Relaxed structures from a DFT study of Sb on Si's site next to interstitial O in Si (Fd-3m)

They can include metastable forms, forms that only their symmetry keeps from distorting, and reference structures, such as a clean host or a free molecule. Many lattices were held, and may come from another functional. Learned potentials proposed many of the starting structures, and made any amorphous part.

A supercell with the defect (1 O, 1 Sb and 63 Si atoms, charge +1), relaxed in r2SCAN:
65
Lattice="10.8884 0 0 0 0 10.8885 0 -10.8885 0" pbc="T T T"
Si 6.101 -10.203 0.686
Si 3.387 -7.498 0.67
Si 8.824 -7.472 0.709
Si 0.683 -4.752 0.655
Si 6.099 -4.761 0.695
Si 3.396 -2.039 0.661
Si 0.624 -10.066 0.807
Si 8.753 -2.019 0.757
Si 4.748 -8.84 2.04
Si 2.037 -6.117 2.021
Si 4.751 -3.38 2.033
Si 10.208 -3.378 2.014
Si 2.011 -0.668 2.006
Si 10.172 -8.749 2.135
Si 7.472 -6.102 2.05
Si 7.43 -0.655 2.086
Si 3.394 -10.228 3.379
Si 8.82 -10.182 3.415
Si 0.698 -7.454 3.43
Si 6.12 -7.486 3.4
Si 3.417 -4.774 3.371
Si 8.865 -4.751 3.383
Si 0.678 -2.037 3.379
Si 6.104 -2.042 3.4
Si 2.053 -8.858 4.748
Si 10.197 -6.137 4.744
Si 2.078 -3.388 4.704
Si 7.474 -3.406 4.725
Si 4.784 -0.672 4.731
Si 10.226 -0.647 4.721
Si 7.472 -8.834 4.782
Si 4.768 -6.126 4.753
Si 0.81 -4.884 5.99
Si 8.751 -1.921 6.012
Si 0.683 -10.208 6.113
Si 6.104 -10.202 6.127
Si 3.427 -7.521 6.107
Si 8.859 -7.495 6.135
Si 6.145 -4.776 6.109
Si 3.475 -2.067 6.053
Si 2.169 -0.657 7.348
Si 4.758 -8.858 7.498
Si 10.216 -8.858 7.491
Si 2.082 -6.183 7.475
Si 7.466 -6.161 7.481
Si 4.792 -3.42 7.459
Sb 10.209 -3.447 7.454
Si 7.455 -0.657 7.498
Si 1.114 -2.171 8.725
Si 3.397 -10.216 8.849
Si 0.679 -7.495 8.842
Si 3.511 -4.87 8.803
Si 6.113 -2.05 8.838
Si 8.804 -10.17 8.85
Si 6.128 -7.521 8.855
Si 8.728 -4.878 8.978
O 0.307 -1.322 9.816
Si 2.014 -8.859 10.211
Si 7.473 -8.836 10.231
Si 4.807 -6.177 10.218
Si 10.219 -6.159 10.236
Si 2.215 -3.559 10.196
Si 7.446 -3.38 10.243
Si 4.764 -0.682 10.199
Si 10.002 -0.444 10.472

A supercell with the defect (1 O, 1 Sb and 63 Si atoms, charge +1), relaxed in HSE06:
65
Lattice="10.8884 0 0 0 0 10.8885 0 -10.8885 0" pbc="T T T"
Si 6.101 -10.202 0.687
Si 3.388 -7.497 0.67
Si 8.826 -7.472 0.709
Si 0.684 -4.752 0.658
Si 6.102 -4.761 0.693
Si 3.398 -2.04 0.662
Si 0.627 -10.071 0.803
Si 8.751 -2.016 0.764
Si 4.748 -8.839 2.04
Si 2.039 -6.117 2.022
Si 7.474 -6.102 2.05
Si 4.754 -3.381 2.032
Si 10.208 -3.378 2.015
Si 2.014 -0.668 2.008
Si 10.175 -8.752 2.131
Si 7.427 -0.653 2.09
Si 3.395 -10.228 3.381
Si 8.822 -10.183 3.415
Si 0.699 -7.457 3.428
Si 6.121 -7.487 3.4
Si 3.42 -4.775 3.371
Si 8.865 -4.751 3.384
Si 0.679 -2.038 3.38
Si 6.102 -2.042 3.403
Si 2.053 -8.858 4.748
Si 10.197 -6.14 4.741
Si 2.08 -3.389 4.704
Si 7.475 -3.405 4.726
Si 4.783 -0.673 4.733
Si 10.228 -0.648 4.722
Si 7.473 -8.834 4.782
Si 4.77 -6.126 4.754
Si 0.812 -4.889 5.987
Si 8.753 -1.924 6.015
Si 0.684 -10.208 6.114
Si 6.105 -10.203 6.128
Si 3.428 -7.521 6.107
Si 8.859 -7.495 6.135
Si 6.145 -4.775 6.11
Si 3.474 -2.067 6.056
Sb 10.211 -3.457 7.443
Si 2.168 -0.658 7.353
Si 4.76 -8.858 7.497
Si 10.216 -8.857 7.491
Si 2.084 -6.183 7.475
Si 7.467 -6.159 7.482
Si 4.793 -3.419 7.46
Si 7.457 -0.655 7.5
Si 1.102 -2.176 8.722
Si 0.679 -7.495 8.842
Si 3.509 -4.868 8.804
Si 6.114 -2.049 8.839
Si 3.399 -10.215 8.85
Si 8.799 -10.162 8.853
Si 6.126 -7.517 8.853
Si 8.733 -4.875 8.976
O 0.273 -1.336 9.798
Si 2.017 -8.857 10.211
Si 7.469 -8.83 10.231
Si 4.806 -6.174 10.218
Si 10.223 -6.158 10.236
Si 2.212 -3.556 10.196
Si 7.45 -3.376 10.243
Si 4.766 -0.681 10.199
Si 9.995 -0.441 10.474

A supercell with the defect (1 O, 1 Sb and 63 Si atoms, charge +1), relaxed in PBEsol:
65
Lattice="10.8884 0 0 0 0 10.8885 0 -10.8885 0" pbc="T T T"
Si 6.098 -10.202 0.683
Si 3.382 -7.498 0.669
Si 8.823 -7.473 0.708
Si 6.092 -4.759 0.698
Si 0.68 -4.748 0.651
Si 3.39 -2.039 0.656
Si 0.62 -10.052 0.814
Si 8.744 -2.021 0.753
Si 4.747 -8.837 2.037
Si 2.034 -6.113 2.017
Si 7.47 -6.101 2.047
Si 4.745 -3.373 2.034
Si 10.205 -3.375 2.008
Si 2.007 -0.666 1.997
Si 10.169 -8.734 2.149
Si 7.424 -0.653 2.084
Si 3.396 -10.235 3.372
Si 8.816 -10.183 3.412
Si 6.119 -7.485 3.398
Si 0.706 -7.443 3.441
Si 3.414 -4.773 3.37
Si 8.868 -4.752 3.376
Si 0.677 -2.034 3.373
Si 6.104 -2.043 3.403
Si 2.061 -8.86 4.743
Si 2.073 -3.385 4.702
Si 7.477 -3.411 4.72
Si 4.783 -0.672 4.732
Si 10.227 -0.645 4.715
Si 7.468 -8.835 4.78
Si 4.766 -6.124 4.751
Si 10.195 -6.129 4.751
Si 0.805 -4.871 5.999
Si 8.747 -1.918 6.004
Si 0.68 -10.2 6.104
Si 6.098 -10.199 6.128
Si 3.428 -7.52 6.105
Si 8.855 -7.493 6.131
Si 6.142 -4.773 6.107
Si 3.468 -2.066 6.053
Si 2.16 -0.647 7.343
Si 4.755 -8.856 7.502
Si 10.216 -8.852 7.483
Si 2.08 -6.182 7.471
Si 7.46 -6.163 7.478
Si 4.788 -3.417 7.456
Sb 10.199 -3.433 7.472
Si 7.45 -0.659 7.492
Si 1.128 -2.172 8.733
Si 3.392 -10.216 8.849
Si 8.821 -10.187 8.835
Si 0.679 -7.493 8.839
Si 3.526 -4.888 8.795
Si 6.109 -2.05 8.836
Si 6.139 -7.534 8.857
Si 8.718 -4.886 8.981
O 0.367 -1.343 9.899
Si 2.011 -8.859 10.21
Si 7.49 -8.854 10.228
Si 4.817 -6.19 10.222
Si 10.221 -6.162 10.235
Si 2.231 -3.579 10.194
Si 7.438 -3.382 10.241
Si 4.761 -0.683 10.196
Si 10.008 -0.448 10.479

A supercell with the defect (1 O, 1 Sb and 63 Si atoms, charge +1), relaxed in RPBE:
65
Lattice="10.8884 0 0 0 0 10.8885 0 -10.8885 0" pbc="T T T"
Si 6.099 -10.202 0.684
Si 3.384 -7.497 0.669
Si 8.824 -7.473 0.708
Si 6.095 -4.76 0.697
Si 0.682 -4.749 0.653
Si 3.393 -2.04 0.659
Si 0.623 -10.056 0.812
Si 8.742 -2.02 0.76
Si 4.747 -8.838 2.038
Si 2.036 -6.113 2.019
Si 7.471 -6.102 2.048
Si 4.748 -3.377 2.033
Si 10.205 -3.376 2.01
Si 2.009 -0.666 2
Si 10.17 -8.739 2.144
Si 7.423 -0.652 2.089
Si 3.395 -10.231 3.374
Si 8.817 -10.181 3.414
Si 6.12 -7.485 3.399
Si 0.704 -7.447 3.436
Si 3.416 -4.772 3.37
Si 8.866 -4.751 3.378
Si 0.677 -2.035 3.374
Si 6.101 -2.043 3.403
Si 2.057 -8.858 4.744
Si 10.195 -6.134 4.746
Si 2.075 -3.384 4.702
Si 7.475 -3.41 4.721
Si 4.781 -0.671 4.732
Si 10.227 -0.645 4.716
Si 7.469 -8.833 4.782
Si 4.767 -6.124 4.752
Si 0.811 -4.881 5.99
Si 8.746 -1.916 6.003
Si 0.681 -10.202 6.106
Si 6.1 -10.2 6.127
Si 3.428 -7.52 6.105
Si 8.857 -7.493 6.133
Si 6.144 -4.774 6.107
Si 3.47 -2.065 6.054
Si 2.164 -0.646 7.345
Si 4.757 -8.857 7.5
Si 10.216 -8.854 7.486
Si 2.082 -6.183 7.472
Si 7.462 -6.162 7.48
Si 4.79 -3.418 7.457
Sb 10.201 -3.443 7.459
Si 7.452 -0.657 7.494
Si 1.126 -2.176 8.726
Si 8.814 -10.179 8.839
Si 0.679 -7.494 8.839
Si 3.523 -4.883 8.797
Si 6.111 -2.049 8.837
Si 3.396 -10.213 8.85
Si 6.136 -7.53 8.856
Si 8.72 -4.884 8.983
O 0.34 -1.35 9.878
Si 2.012 -8.858 10.211
Si 7.484 -8.848 10.229
Si 4.814 -6.186 10.221
Si 10.221 -6.161 10.237
Si 2.229 -3.575 10.195
Si 7.44 -3.38 10.243
Si 4.763 -0.682 10.198
Si 9.998 -0.443 10.481
